Relaxed surfaces of CoSi (P213)

Miller indices refer to the conventional cell with roughly a = 4.4 Å. A slab's termination, or an adsorbate's site, needn't be the most stable one. Unless it was free, the lattice is the bulk crystal's, which may come from another functional.

A (100) slab with O added as an adsorbate (Co16OSi16), relaxed in RPBE with the first 16 atoms held:
33
Lattice="4.458 4.458 0 -4.458 4.458 0 0 0 21.6449" pbc="T T F"
Co -1.736 1.808 5.91
Si 0.505 2.619 5.87
Co -1.736 6.266 5.91
Si 0.505 7.078 5.87
Si -1.792 4.041 6.504
Si 2.666 4.041 6.504
Co -3.983 4.889 6.715
Co 0.475 4.889 6.715
Co -0.448 2.71 8.027
Si -2.638 6.274 8.041
Si 1.82 6.274 8.041
Co -0.448 7.168 8.027
Si -0.421 0.422 8.858
Co -2.693 3.985 8.917
Co 1.765 3.985 8.917
Si -0.421 4.88 8.858
Co -1.762 6.204 10.218
Co 2.682 6.208 10.215
Si 0.42 2.658 10.286
Si 0.421 7.099 10.285
Co 0.457 0.49 11.1
Si -1.814 4.041 11.092
Si 2.644 4.044 11.111
Co 0.468 4.928 11.185
Co -0.473 2.653 12.414
Co -0.495 7.128 12.41
Si -2.646 6.261 12.618
Si 1.817 6.287 12.574
Co -2.724 4.031 13.215
Si 3.998 4.853 13.271
Co 1.825 4 13.386
Si -0.58 4.874 13.378
O 0.569 4.78 14.565

A (100) slab with O added as an adsorbate (Co16OSi16), relaxed in RPBE with the first 16 atoms held:
33
Lattice="4.458 4.458 0 -4.458 4.458 0 0 0 21.6449" pbc="T T F"
Co -1.736 1.808 5.91
Si 0.505 2.619 5.87
Co -1.736 6.266 5.91
Si 0.505 7.078 5.87
Si -1.792 4.041 6.504
Si 2.666 4.041 6.504
Co -3.983 4.889 6.715
Co 0.475 4.889 6.715
Co -0.448 2.71 8.027
Si -2.638 6.274 8.041
Si 1.82 6.274 8.041
Co -0.448 7.168 8.027
Si -0.421 0.422 8.858
Co -2.693 3.985 8.917
Co 1.765 3.985 8.917
Si -0.421 4.88 8.858
Co -1.757 6.204 10.197
Co 2.696 6.195 10.212
Si 0.442 2.627 10.28
Si 0.413 7.123 10.315
Si 2.635 4.017 11.089
Si -1.806 4.062 11.1
Co 0.457 4.954 11.108
Co -3.965 4.938 11.18
Co -0.483 2.676 12.361
Co -0.532 7.108 12.476
Si 1.808 6.242 12.597
Si 1.692 1.79 12.935
Co 1.748 4.047 13.23
Co -2.597 3.913 13.299
Si -0.46 4.84 13.263
Si 3.924 4.864 13.307
O -3.6 5.299 14.308

A (110) slab with O added as an adsorbate (Co24OSi24), relaxed in RPBE with the first 24 atoms held:
49
Lattice="4.458 6.3046 0 -4.458 6.3046 0 0 0 23.0762" pbc="T T F"
Si -2.695 6.458 5.817
Si 1.763 6.458 5.817
Co -0.489 0.695 6.413
Si -1.759 2.611 6.371
Co -0.489 6.999 6.413
Si -1.759 8.915 6.371
Co 0.521 3.083 7.064
Co 0.521 9.388 7.064
Co -1.777 4.765 7.218
Co 2.681 4.765 7.218
Si 0.404 5.275 7.756
Si 0.404 11.58 7.756
Co -2.708 7.206 8.014
Co 1.75 7.206 8.014
Si -0.42 1.581 8.526
Si -0.42 7.886 8.526
Si 1.819 3.18 8.907
Si 1.819 9.485 8.907
Co -0.477 3.836 9.512
Si -1.81 5.707 9.486
Si 2.648 5.707 9.486
Co -0.477 10.14 9.512
Co -3.983 6.299 10.152
Co 0.475 6.299 10.152
Co -1.754 7.883 10.434
Co 2.708 7.883 10.426
Si 0.42 2.174 11.081
Co -2.71 4.04 11.066
Co 1.749 4.049 11.058
Si 0.417 8.472 11.086
Si -0.413 4.713 11.669
Si -0.409 11.01 11.663
Si 1.819 6.296 12.035
Si -2.652 6.314 12.077
Co -0.459 0.676 12.573
Co -0.48 6.998 12.607
Si -1.812 2.61 12.792
Si -1.833 8.898 12.789
Co 0.456 3.125 13.331
Co 0.469 9.445 13.342
Co -1.723 4.796 13.503
Co 2.736 4.781 13.496
Co 1.785 7.171 14.148
Si 0.473 5.268 14.175
Si 0.436 11.564 14.218
Co -2.805 7.168 14.254
Si -0.512 1.467 14.767
Si -0.246 7.846 14.795
O -1.559 7.588 15.701

A (110) slab with O added as an adsorbate (Co24OSi24), relaxed in RPBE with the first 24 atoms held:
49
Lattice="4.458 6.3046 0 -4.458 6.3046 0 0 0 23.0762" pbc="T T F"
Si -2.695 6.458 5.817
Si 1.763 6.458 5.817
Co -0.489 0.695 6.413
Si -1.759 2.611 6.371
Co -0.489 6.999 6.413
Si -1.759 8.915 6.371
Co 0.521 3.083 7.064
Co 0.521 9.388 7.064
Co -1.777 4.765 7.218
Co 2.681 4.765 7.218
Si 0.404 5.275 7.756
Si 0.404 11.58 7.756
Co -2.708 7.206 8.014
Co 1.75 7.206 8.014
Si -0.42 1.581 8.526
Si -0.42 7.886 8.526
Si 1.819 3.18 8.907
Si 1.819 9.485 8.907
Co -0.477 3.836 9.512
Si -1.81 5.707 9.486
Si 2.648 5.707 9.486
Co -0.477 10.14 9.512
Co -3.983 6.299 10.152
Co 0.475 6.299 10.152
Co -1.749 7.887 10.427
Co 2.701 7.886 10.425
Si 0.417 2.178 11.086
Co -2.721 4.04 11.072
Co 1.748 4.05 11.054
Si 0.419 8.472 11.112
Si -0.411 4.704 11.664
Si -0.41 11.008 11.671
Si -2.65 6.305 12.05
Si 1.81 6.297 12.058
Co -0.467 0.686 12.564
Co -0.471 6.973 12.6
Si -1.82 2.62 12.811
Si -1.829 8.923 12.777
Co 0.465 3.136 13.368
Co 0.439 9.384 13.433
Co -1.714 4.797 13.501
Co 2.751 4.798 13.506
Co -2.721 7.21 14.149
Co 1.836 7.239 14.136
Si 0.464 11.585 14.208
Si 0.457 5.27 14.267
Si -0.429 1.464 14.751
Si -0.536 7.665 14.793
O 0.423 6.42 15.605
